Relaxed structures from a DFT study of TaCl5 adsorbed on Si-terminated TaSi2(10-12)

They can include metastable forms and reference structures, such as a clean host or a free molecule. Learned potentials proposed many of the starting structures, and made any amorphous part.

A slab (Cl5Si60Ta28), relaxed in rev-vdW-DF2 with the first 45 atoms held:
93
Lattice="14.3049 0 0 -4.6427 10.6756 0 0 0 25" pbc="T T F"
Si 10.787 1.638 6
Si 6.519 2.264 6.038
Si -0.298 5.197 6
Si 9.74 5.822 6.038
Si 2.923 8.755 6
Si -1.344 9.381 6.038
Si 13.721 0.529 6.488
Si 2.636 4.087 6.488
Si 5.857 7.646 6.488
Ta 8.317 0.564 6.88
Si 4.068 1.101 6.86
Ta 11.538 4.123 6.88
Si 7.289 4.66 6.86
Ta 0.454 7.681 6.88
Si 10.509 8.218 6.86
Ta 0.257 3.004 7.31
Ta 3.478 6.563 7.31
Ta 6.698 10.121 7.31
Ta 1.67 0.107 7.74
Ta 4.891 3.665 7.74
Ta 8.112 7.224 7.74
Si 9.069 3.049 7.759
Si -2.015 6.607 7.759
Si 1.205 10.166 7.759
Si 12.182 1.921 8.132
Si 1.098 5.48 8.132
Si 4.319 9.038 8.132
Si 6.761 2.045 8.581
Si 2.493 2.671 8.62
Si 9.981 5.604 8.581
Si 5.714 6.229 8.62
Si -1.103 9.162 8.581
Si 8.935 9.788 8.62
Si 9.695 0.936 9.069
Si -1.389 4.494 9.069
Si 1.831 8.053 9.069
Si 0.042 1.508 9.442
Si 3.263 5.067 9.442
Si 6.483 8.625 9.442
Ta 4.291 0.971 9.461
Ta 7.512 4.53 9.461
Ta 10.733 8.088 9.461
Ta 10.536 3.411 9.891
Ta -0.548 6.97 9.891
Ta 2.672 10.528 9.891
Ta 11.939 0.519 10.297
Ta 0.866 4.073 10.29
Si 8.267 6.996 10.311
Ta 4.094 7.624 10.3
Si -2.796 10.558 10.341
Si 5.081 3.44 10.372
Si 8.171 2.331 10.733
Si 11.394 5.883 10.683
Si 0.312 9.433 10.701
Si 2.655 2.415 11.246
Si 12.774 3.08 11.16
Si 1.676 6.647 11.159
Si 9.133 9.559 11.212
Si 4.899 10.209 11.166
Si 5.929 5.972 11.259
Si 5.699 1.28 11.708
Si 8.868 4.901 11.708
Si -2.222 8.491 11.741
Ta 0.26 1.396 12.023
Ta 3.489 5.022 11.956
Ta 6.724 8.529 11.995
Si 10.41 1.896 12.191
Si -0.716 5.466 12.174
Si 2.563 9.029 12.168
Ta 9.78 7.339 12.383
Ta 3.333 0.21 12.522
Ta 6.531 3.761 12.602
Ta 11.143 4.476 12.828
Ta 0.044 7.964 12.791
Si 12.215 0.272 12.934
Ta 7.931 0.941 12.95
Si 1.054 3.829 12.914
Si 4.339 7.344 12.963
Si 3.978 2.919 13.237
Si 7.436 6.33 13.173
Si -3.834 9.792 13.232
Si 4.947 9.681 13.539
Si 12.782 2.662 13.575
Si 8.987 3.34 13.6
Si 1.646 6.141 13.569
Si -2.193 6.861 13.634
Si 1.037 10.133 13.671
Ta 5.364 1.599 14.982
Cl 3.216 0.167 15.082
Cl 6.389 3.896 15.177
Cl 3.293 3.214 15.353
Cl 7.75 1.091 15.471
Cl 5.215 1.449 17.322

A slab (Cl5Si60Ta28), relaxed in rev-vdW-DF2 with the first 45 atoms held:
93
Lattice="14.3049 0 0 -4.6427 10.6756 0 0 0 25" pbc="T T F"
Si 10.787 1.638 6
Si 6.519 2.264 6.038
Si -0.298 5.197 6
Si 9.74 5.822 6.038
Si 2.923 8.755 6
Si -1.344 9.381 6.038
Si 13.721 0.529 6.488
Si 2.636 4.087 6.488
Si 5.857 7.646 6.488
Ta 8.317 0.564 6.88
Si 4.068 1.101 6.86
Ta 11.538 4.123 6.88
Si 7.289 4.66 6.86
Ta 0.454 7.681 6.88
Si 10.509 8.218 6.86
Ta 0.257 3.004 7.31
Ta 3.478 6.563 7.31
Ta 6.698 10.121 7.31
Ta 1.67 0.107 7.74
Ta 4.891 3.665 7.74
Ta 8.112 7.224 7.74
Si 9.069 3.049 7.759
Si -2.015 6.607 7.759
Si 1.205 10.166 7.759
Si 12.182 1.921 8.132
Si 1.098 5.48 8.132
Si 4.319 9.038 8.132
Si 6.761 2.045 8.581
Si 2.493 2.671 8.62
Si 9.981 5.604 8.581
Si 5.714 6.229 8.62
Si -1.103 9.162 8.581
Si 8.935 9.788 8.62
Si 9.695 0.936 9.069
Si -1.389 4.494 9.069
Si 1.831 8.053 9.069
Si 0.042 1.508 9.442
Si 3.263 5.067 9.442
Si 6.483 8.625 9.442
Ta 4.291 0.971 9.461
Ta 7.512 4.53 9.461
Ta 10.733 8.088 9.461
Ta 10.536 3.411 9.891
Ta -0.548 6.97 9.891
Ta 2.672 10.528 9.891
Ta 11.945 0.519 10.311
Si 5.056 3.443 10.3
Ta 0.867 4.104 10.327
Si 8.266 7.006 10.297
Ta 4.083 7.644 10.309
Si -2.821 10.559 10.3
Si 8.179 2.334 10.716
Si 11.401 5.884 10.693
Si 0.315 9.435 10.731
Si 1.707 6.663 11.146
Si 4.91 10.181 11.129
Si 2.699 2.477 11.249
Si 12.785 3.078 11.166
Si 5.921 6.025 11.248
Si 9.142 9.586 11.255
Si 5.703 1.362 11.714
Si 8.877 4.931 11.689
Si -2.183 8.483 11.709
Ta 0.298 1.408 12.039
Ta 3.533 4.984 12.007
Ta 6.724 8.515 12.014
Si 2.508 9.021 12.146
Si 10.393 1.934 12.21
Si -0.671 5.461 12.21
Ta 3.31 0.262 12.371
Ta 6.55 3.808 12.376
Ta 9.767 7.357 12.36
Ta 11.127 4.461 12.838
Si 12.236 0.321 12.946
Ta 7.98 0.895 12.9
Ta 0.095 7.996 12.926
Si 1.15 3.829 12.96
Si 4.332 7.473 12.953
Si 4.171 2.693 13.209
Si 7.365 6.232 13.223
Si -3.7 9.783 13.229
Si -2.273 6.817 13.539
Si 12.815 2.715 13.583
Si 8.862 3.38 13.603
Si 1.855 6.165 13.62
Si 5.281 9.993 13.626
Si 0.823 10.496 13.648
Ta 2.49 9.089 14.972
Cl 7.664 0.871 15.391
Cl 0.123 8.296 15.405
Cl 2.612 6.44 15.672
Cl 5.109 9.228 15.689
Cl 2.386 9.177 17.352

A slab (Cl5Si60Ta28), relaxed in rev-vdW-DF2 with the first 45 atoms held:
93
Lattice="14.3049 0 0 -4.6427 10.6756 0 0 0 25" pbc="T T F"
Si 10.787 1.638 6
Si 6.519 2.264 6.038
Si -0.298 5.197 6
Si 9.74 5.822 6.038
Si 2.923 8.755 6
Si -1.344 9.381 6.038
Si 13.721 0.529 6.488
Si 2.636 4.087 6.488
Si 5.857 7.646 6.488
Ta 8.317 0.564 6.88
Si 4.068 1.101 6.86
Ta 11.538 4.123 6.88
Si 7.289 4.66 6.86
Ta 0.454 7.681 6.88
Si 10.509 8.218 6.86
Ta 0.257 3.004 7.31
Ta 3.478 6.563 7.31
Ta 6.698 10.121 7.31
Ta 1.67 0.107 7.74
Ta 4.891 3.665 7.74
Ta 8.112 7.224 7.74
Si 9.069 3.049 7.759
Si -2.015 6.607 7.759
Si 1.205 10.166 7.759
Si 12.182 1.921 8.132
Si 1.098 5.48 8.132
Si 4.319 9.038 8.132
Si 6.761 2.045 8.581
Si 2.493 2.671 8.62
Si 9.981 5.604 8.581
Si 5.714 6.229 8.62
Si -1.103 9.162 8.581
Si 8.935 9.788 8.62
Si 9.695 0.936 9.069
Si -1.389 4.494 9.069
Si 1.831 8.053 9.069
Si 0.042 1.508 9.442
Si 3.263 5.067 9.442
Si 6.483 8.625 9.442
Ta 4.291 0.971 9.461
Ta 7.512 4.53 9.461
Ta 10.733 8.088 9.461
Ta 10.536 3.411 9.891
Ta -0.548 6.97 9.891
Ta 2.672 10.528 9.891
Ta 11.951 0.505 10.3
Si 5.063 3.437 10.339
Ta 0.854 4.078 10.291
Si 8.266 7.01 10.306
Si -2.825 10.55 10.309
Ta 4.098 7.674 10.412
Si 8.162 2.305 10.719
Si 11.401 5.893 10.691
Si 0.286 9.449 10.69
Si 12.777 3.063 11.15
Si 5.973 5.967 11.136
Si 2.674 2.432 11.175
Si 1.712 6.664 11.206
Si 4.933 10.254 11.17
Si 9.161 9.585 11.256
Si 8.882 4.919 11.697
Si -2.227 8.479 11.716
Si 5.647 1.377 11.77
Ta 0.282 1.402 12.02
Ta 3.475 4.933 12.03
Ta 6.764 8.527 11.974
Si 2.408 9.049 12.109
Si 10.419 1.899 12.23
Si -0.675 5.48 12.191
Ta 3.307 0.226 12.384
Ta 9.757 7.352 12.385
Ta 6.499 3.814 12.527
Ta 11.164 4.479 12.811
Ta 0.024 8.018 12.839
Ta 7.928 0.878 12.887
Si 1.119 3.799 12.926
Si 12.202 0.246 12.959
Si 3.948 2.657 13.211
Si 7.339 6.314 13.217
Si 4.83 6.868 13.177
Si 4.554 9.204 13.323
Si -3.716 9.777 13.259
Si 12.819 2.67 13.545
Si 8.903 3.324 13.538
Si 1.591 6.138 13.59
Si -2.234 6.863 13.615
Si 0.947 10.381 13.602
Cl 6.11 3.555 15.124
Cl 8.408 1.061 15.45
Ta 8.434 3.466 16.163
Cl 8.417 5.755 16.175
Cl 10.584 3.261 16.928
Cl 7.263 2.781 18.026

A slab (Cl5Si60Ta28), relaxed in rev-vdW-DF2 with the first 45 atoms held:
93
Lattice="14.3049 0 0 -4.6427 10.6756 0 0 0 25" pbc="T T F"
Si 10.787 1.638 6
Si 6.519 2.264 6.038
Si -0.298 5.197 6
Si 9.74 5.822 6.038
Si 2.923 8.755 6
Si -1.344 9.381 6.038
Si 13.721 0.529 6.488
Si 2.636 4.087 6.488
Si 5.857 7.646 6.488
Ta 8.317 0.564 6.88
Si 4.068 1.101 6.86
Ta 11.538 4.123 6.88
Si 7.289 4.66 6.86
Ta 0.454 7.681 6.88
Si 10.509 8.218 6.86
Ta 0.257 3.004 7.31
Ta 3.478 6.563 7.31
Ta 6.698 10.121 7.31
Ta 1.67 0.107 7.74
Ta 4.891 3.665 7.74
Ta 8.112 7.224 7.74
Si 9.069 3.049 7.759
Si -2.015 6.607 7.759
Si 1.205 10.166 7.759
Si 12.182 1.921 8.132
Si 1.098 5.48 8.132
Si 4.319 9.038 8.132
Si 6.761 2.045 8.581
Si 2.493 2.671 8.62
Si 9.981 5.604 8.581
Si 5.714 6.229 8.62
Si -1.103 9.162 8.581
Si 8.935 9.788 8.62
Si 9.695 0.936 9.069
Si -1.389 4.494 9.069
Si 1.831 8.053 9.069
Si 0.042 1.508 9.442
Si 3.263 5.067 9.442
Si 6.483 8.625 9.442
Ta 4.291 0.971 9.461
Ta 7.512 4.53 9.461
Ta 10.733 8.088 9.461
Ta 10.536 3.411 9.891
Ta -0.548 6.97 9.891
Ta 2.672 10.528 9.891
Si 5.029 3.43 10.308
Ta 0.866 4.069 10.303
Si 8.277 7.004 10.34
Ta 4.069 7.639 10.291
Si -2.818 10.573 10.313
Ta 11.968 0.561 10.429
Si 8.145 2.318 10.68
Si 11.392 5.883 10.728
Si 0.311 9.447 10.694
Si 9.22 9.523 11.145
Si 12.809 3.157 11.181
Si 5.893 5.991 11.151
Si 1.691 6.629 11.155
Si 4.936 10.224 11.215
Si 2.714 2.462 11.265
Si -2.194 8.472 11.644
Si 5.63 1.36 11.72
Si 8.882 4.926 11.754
Ta 0.318 1.384 11.99
Ta 3.503 4.963 12.016
Ta 6.696 8.479 12.034
Si 10.229 1.955 12.127
Si -0.684 5.474 12.202
Si 2.537 9.036 12.193
Ta 3.311 0.227 12.399
Ta 6.514 3.794 12.377
Ta 9.761 7.342 12.497
Ta 7.883 0.903 12.832
Ta 0.055 8.028 12.835
Ta 11.173 4.471 12.906
Si 4.343 7.348 12.93
Si 1.118 3.801 12.957
Si 12.358 1.974 13.239
Si 7.11 6.224 13.226
Si 8.14 10.315 13.218
Si 4.157 2.66 13.261
Si -3.686 9.794 13.291
Si 8.766 3.304 13.632
Si 1.724 6.221 13.554
Si -2.193 7.006 13.57
Si 4.786 9.676 13.594
Si 0.986 10.423 13.615
Cl 9.145 6.51 15.108
Cl 11.966 4.597 15.326
Ta 9.62 4.205 16.048
Cl 10.2 2.014 16.372
Cl 7.443 4.008 16.79
Cl 10.267 5.3 18
